Relaxed crystal structures

Sc3Cu5 (P4/mmm), relaxed in r2SCAN:
{"group": "P4/mmm", "cell": {"a": 3.257, "c": 11.599}, "sites": [["Sc", "1a", 0, 0, 0], ["Cu", "2h", 0.5, 0.5, 0.1281], ["Cu", "2g", 0, 0, 0.233], ["Sc", "2h", 0.5, 0.5, 0.3628], ["Cu", "1b", 0, 0, 0.5]]}

Sc4Cu7Be (P-3m1), relaxed in r2SCAN:
{"group": "P-3m1", "cell": {"a": 5.01, "c": 7.984}, "sites": [["Be", "1a", 0, 0, 0], ["Cu", "1b", 0, 0, 0.5], ["Cu", "6i", 0.8338, 0.1662, 0.2432], ["Sc", "2d", "1/3", "2/3", 0.0574], ["Sc", "2d", "1/3", "2/3", 0.4468]]}

Zr5Cu16Zn3 (P-43m), relaxed in r2SCAN:
{"group": "P-43m", "cell": {"a": 6.955}, "sites": [["Zr", "1a", 0, 0, 0], ["Zn", "3c", 0, 0.5, 0.5], ["Zr", "4e", 0.2517, 0.2517, 0.2517], ["Cu", "4e", 0.6256, 0.6256, 0.6256], ["Cu", "12i", 0.1266, 0.1266, 0.6234]]}

YThCu6Be4 (P6/mmm), relaxed in r2SCAN:
{"group": "P6/mmm", "cell": {"a": 5.092, "c": 7.295}, "sites": [["Y", "1a", 0, 0, 0], ["Th", "1b", 0, 0, 0.5], ["Be", "2c", "1/3", "2/3", 0], ["Be", "2d", "1/3", "2/3", 0.5], ["Cu", "6i", 0.5, 0, 0.2476]]}

Sc3Cu4Au (P4/mmm), relaxed in r2SCAN:
{"group": "P4/mmm", "cell": {"a": 3.316, "c": 11.641}, "sites": [["Sc", "1a", 0, 0, 0], ["Cu", "2h", 0.5, 0.5, 0.1238], ["Cu", "2g", 0, 0, 0.2285], ["Sc", "2h", 0.5, 0.5, 0.3541], ["Au", "1b", 0, 0, 0.5]]}

Y3ThCu8 (Pmm2), relaxed in r2SCAN:
{"group": "Pmm2", "cell": {"a": 4.272, "b": 6.877, "c": 7.337}, "sites": [["Th", "1a", 0, 0, 0.545], ["Y", "1b", 0, 0.5, 0.4542], ["Y", "1d", 0.5, 0.5, 0.0388], ["Y", "1c", 0.5, 0, 0.9681], ["Cu", "2g", 0, 0.2025, 0.1632], ["Cu", "2g", 0, 0.3033, 0.8354], ["Cu", "2h", 0.5, 0.303, 0.6669], ["Cu", "2h", 0.5, 0.2024, 0.3335]]}

Y2Cu8InSn (P-4m2), relaxed in r2SCAN:
{"group": "P-4m2", "cell": {"a": 5.117, "c": 7.111}, "sites": [["In", "1a", 0, 0, 0], ["Sn", "1c", 0.5, 0.5, 0.5], ["Y", "2g", 0, 0.5, 0.2484], ["Cu", "4j", 0.2472, 0, 0.3725], ["Cu", "4k", 0.7509, 0.5, 0.8749]]}

YCu4In (F-43m), no spin, relaxed in r2SCAN:
{"group": "F-43m", "cell": {"a": 7.178}, "sites": [["Y", "4a", 0, 0, 0], ["Cu", "16e", 0.6246, 0.6246, 0.6246], ["In", "4c", 0.25, 0.25, 0.25]]}

Li5Zr6PtCu24 (P-4m2), relaxed in PBEsol:
{"group": "P-4m2", "cell": {"a": 4.849, "c": 20.656}, "sites": [["Pt", "1a", 0, 0, 0], ["Li", "2e", 0, 0, 0.3328], ["Li", "2f", 0.5, 0.5, 0.1651], ["Li", "1c", 0.5, 0.5, 0.5], ["Zr", "2g", 0, 0.5, 0.0776], ["Zr", "2g", 0, 0.5, 0.4164], ["Zr", "2g", 0, 0.5, 0.7516], ["Cu", "4j", 0.2516, 0, 0.1251], ["Cu", "4j", 0.2516, 0, 0.4581], ["Cu", "4j", 0.2525, 0, 0.7918], ["Cu", "4k", 0.2487, 0.5, 0.2912], ["Cu", "4k", 0.248, 0.5, 0.6249], ["Cu", "4k", 0.2506, 0.5, 0.9572]]}

Sc3Cu5 (P4/mmm), relaxed in PBEsol:
{"group": "P4/mmm", "cell": {"a": 3.237, "c": 11.488}, "sites": [["Sc", "1a", 0, 0, 0], ["Cu", "2h", 0.5, 0.5, 0.1278], ["Cu", "2g", 0, 0, 0.2337], ["Sc", "2h", 0.5, 0.5, 0.3628], ["Cu", "1b", 0, 0, 0.5]]}

Sc6PtCu26Al3 (P-4m2), relaxed in r2SCAN:
{"group": "P-4m2", "cell": {"a": 4.842, "c": 20.645}, "sites": [["Pt", "1a", 0, 0, 0], ["Cu", "2e", 0, 0, 0.3335], ["Al", "2f", 0.5, 0.5, 0.1666], ["Al", "1c", 0.5, 0.5, 0.5], ["Sc", "2g", 0, 0.5, 0.0771], ["Sc", "2g", 0, 0.5, 0.4115], ["Sc", "2g", 0, 0.5, 0.7446], ["Cu", "4j", 0.2525, 0, 0.1264], ["Cu", "4j", 0.2518, 0, 0.4586], ["Cu", "4j", 0.2524, 0, 0.7913], ["Cu", "4k", 0.2501, 0.5, 0.2913], ["Cu", "4k", 0.2498, 0.5, 0.624], ["Cu", "4k", 0.2519, 0.5, 0.9567]]}

Y6PtCu23Zn6 (P3m1), relaxed in PBEsol:
{"group": "P3m1", "cell": {"a": 4.943, "c": 24.423}, "sites": [["Y", "1a", 0, 0, 0], ["Y", "1a", 0, 0, 0.5043], ["Y", "1c", "2/3", "1/3", 0.1648], ["Y", "1c", "2/3", "1/3", 0.6691], ["Y", "1b", "1/3", "2/3", 0.335], ["Y", "1b", "1/3", "2/3", 0.8345], ["Zn", "1a", 0, 0, 0.124], ["Zn", "1a", 0, 0, 0.6282], ["Zn", "1c", "2/3", "1/3", 0.2894], ["Zn", "1c", "2/3", "1/3", 0.7932], ["Zn", "1b", "1/3", "2/3", 0.4615], ["Zn", "1b", "1/3", "2/3", 0.9585], ["Pt", "1a", 0, 0, 0.3137], ["Cu", "1a", 0, 0, 0.8133], ["Cu", "1c", "2/3", "1/3", 0.4827], ["Cu", "1c", "2/3", "1/3", 0.9788], ["Cu", "1b", "1/3", "2/3", 0.6479], ["Cu", "1b", "1/3", "2/3", 0.1442], ["Cu", "3d", 0.4983, 0.5017, 0.0621], ["Cu", "3d", 0.4985, 0.5015, 0.5661], ["Cu", "3d", 0.1661, 0.8339, 0.2272], ["Cu", "3d", 0.1652, 0.8348, 0.7314], ["Cu", "3d", 0.8318, 0.1682, 0.4018], ["Cu", "3d", 0.8317, 0.1683, 0.8968]]}

Sc3HfCu8 (P4/mmm), relaxed in r2SCAN:
{"group": "P4/mmm", "cell": {"a": 4.638, "c": 8.273}, "sites": [["Hf", "1a", 0, 0, 0], ["Sc", "1c", 0.5, 0.5, 0], ["Sc", "2e", 0, 0.5, 0.5], ["Cu", "2g", 0, 0, 0.3247], ["Cu", "2h", 0.5, 0.5, 0.3261], ["Cu", "4i", 0, 0.5, 0.1728]]}
